Relaxed structures: K2CdSiTe4

In K2CdSiTe4, every Te atom was replaced by S or Se. Each began in the structure of K2CdSiTe4, and the atoms and the lattice relaxed within its symmetry.

K2CdSiTe4 (I-42m), relaxed in BEEF-vdW (VASP):
{"group": "I-42m", "cell": {"a": 8.759, "c": 7.355}, "sites": [["Cd", "2a", 0, 0, 0], ["K", "4c", 0, 0.5, 0], ["Si", "2b", 0, 0, 0.5], ["Te", "8i", 0.1642, 0.1642, 0.7145]]}

K2CdSiTe4 (I-42m), relaxed in SCAN (GPAW):
{"group": "I-42m", "cell": {"a": 8.588, "c": 7.187}, "sites": [["Cd", "2a", 0, 0, 0], ["K", "4c", 0, 0.5, 0], ["Si", "2b", 0, 0, 0.5], ["Te", "8i", 0.1651, 0.1651, 0.7176]]}

K2CdSiS4 (I-42m), relaxed in HSE06 (our DFT code):
{"group": "I-42m", "cell": {"a": 7.775, "c": 6.531}, "sites": [["Cd", "2a", 0, 0, 0], ["K", "4c", 0, 0.5, 0], ["S", "8i", 0.154, 0.154, 0.7026], ["Si", "2b", 0, 0, 0.5]]}

K2CdSiS4 (I-42m), relaxed in PBEsol (our DFT code):
{"group": "I-42m", "cell": {"a": 7.617, "c": 6.463}, "sites": [["Cd", "2a", 0, 0, 0], ["K", "4c", 0, 0.5, 0], ["S", "8i", 0.158, 0.158, 0.7052], ["Si", "2b", 0, 0, 0.5]]}

K2CdSiS4 (I-42m), relaxed in r2SCAN (our DFT code):
{"group": "I-42m", "cell": {"a": 7.709, "c": 6.516}, "sites": [["Cd", "2a", 0, 0, 0], ["K", "4c", 0, 0.5, 0], ["S", "8i", 0.156, 0.156, 0.7029], ["Si", "2b", 0, 0, 0.5]]}

K2CdSiS4 (I-42m), relaxed in BEEF-vdW (VASP):
{"group": "I-42m", "cell": {"a": 7.847, "c": 6.623}, "sites": [["Cd", "2a", 0, 0, 0], ["K", "4c", 0, 0.5, 0], ["S", "8i", 0.1541, 0.1541, 0.7005], ["Si", "2b", 0, 0, 0.5]]}

K2CdSiS4 (I-42m), relaxed in SCAN (GPAW):
{"group": "I-42m", "cell": {"a": 7.672, "c": 6.495}, "sites": [["Cd", "2a", 0, 0, 0], ["K", "4c", 0, 0.5, 0], ["S", "8i", 0.1567, 0.1567, 0.7038], ["Si", "2b", 0, 0, 0.5]]}

K2CdSiSe4 (I-42m), relaxed in HSE06 (our DFT code):
{"group": "I-42m", "cell": {"a": 8.104, "c": 6.796}, "sites": [["Cd", "2a", 0, 0, 0], ["K", "4c", 0, 0.5, 0], ["Se", "8i", 0.1583, 0.1583, 0.7077], ["Si", "2b", 0, 0, 0.5]]}

K2CdSiSe4 (I-42m), relaxed in PBEsol (our DFT code):
{"group": "I-42m", "cell": {"a": 7.928, "c": 6.714}, "sites": [["Cd", "2a", 0, 0, 0], ["K", "4c", 0, 0.5, 0], ["Se", "8i", 0.1628, 0.1628, 0.7104], ["Si", "2b", 0, 0, 0.5]]}

K2CdSiSe4 (I-42m), relaxed in r2SCAN (our DFT code):
{"group": "I-42m", "cell": {"a": 8.039, "c": 6.78}, "sites": [["Cd", "2a", 0, 0, 0], ["K", "4c", 0, 0.5, 0], ["Se", "8i", 0.1602, 0.1602, 0.7082], ["Si", "2b", 0, 0, 0.5]]}

K2CdSiSe4 (I-42m), relaxed in BEEF-vdW (VASP):
{"group": "I-42m", "cell": {"a": 8.19, "c": 6.909}, "sites": [["Cd", "2a", 0, 0, 0], ["K", "4c", 0, 0.5, 0], ["Se", "8i", 0.1591, 0.1591, 0.7064], ["Si", "2b", 0, 0, 0.5]]}

K2CdSiSe4 (I-42m), relaxed in SCAN (GPAW):
{"group": "I-42m", "cell": {"a": 8.002, "c": 6.753}, "sites": [["Cd", "2a", 0, 0, 0], ["K", "4c", 0, 0.5, 0], ["Se", "8i", 0.1608, 0.1608, 0.7091], ["Si", "2b", 0, 0, 0.5]]}

K2CdSiSe4 (I-42m), held on the lattice of K2CdSiTe4, relaxed in HSE06 (our DFT code):
{"group": "I-42m", "cell": {"a": 8.668, "c": 7.242}, "sites": [["Cd", "2a", 0, 0, 0], ["K", "4c", 0, 0.5, 0], ["Se", "8i", 0.1456, 0.1456, 0.7045], ["Si", "2b", 0, 0, 0.5]]}

K2CdSiSe4 (I-42m), held on the lattice of K2CdSiTe4, relaxed in PBEsol (our DFT code):
{"group": "I-42m", "cell": {"a": 8.467, "c": 7.119}, "sites": [["Cd", "2a", 0, 0, 0], ["K", "4c", 0, 0.5, 0], ["Se", "8i", 0.15, 0.15, 0.7074], ["Si", "2b", 0, 0, 0.5]]}

K2CdSiSe4 (I-42m), held on the lattice of K2CdSiTe4, relaxed in r2SCAN (our DFT code):
{"group": "I-42m", "cell": {"a": 8.632, "c": 7.234}, "sites": [["Cd", "2a", 0, 0, 0], ["K", "4c", 0, 0.5, 0], ["Se", "8i", 0.147, 0.147, 0.7046], ["Si", "2b", 0, 0, 0.5]]}

K2CdSiSe4 (I-42m), held on the lattice of K2CdSiTe4, relaxed in BEEF-vdW (VASP):
{"group": "I-42m", "cell": {"a": 8.76, "c": 7.356}, "sites": [["Cd", "2a", 0, 0, 0], ["K", "4c", 0, 0.5, 0], ["Se", "8i", 0.147, 0.147, 0.7023], ["Si", "2b", 0, 0, 0.5]]}

K2CdSiSe4 (I-42m), held on the lattice of K2CdSiTe4, relaxed in SCAN (GPAW):
{"group": "I-42m", "cell": {"a": 8.588, "c": 7.187}, "sites": [["Cd", "2a", 0, 0, 0], ["K", "4c", 0, 0.5, 0], ["Se", "8i", 0.1478, 0.1478, 0.7057], ["Si", "2b", 0, 0, 0.5]]}
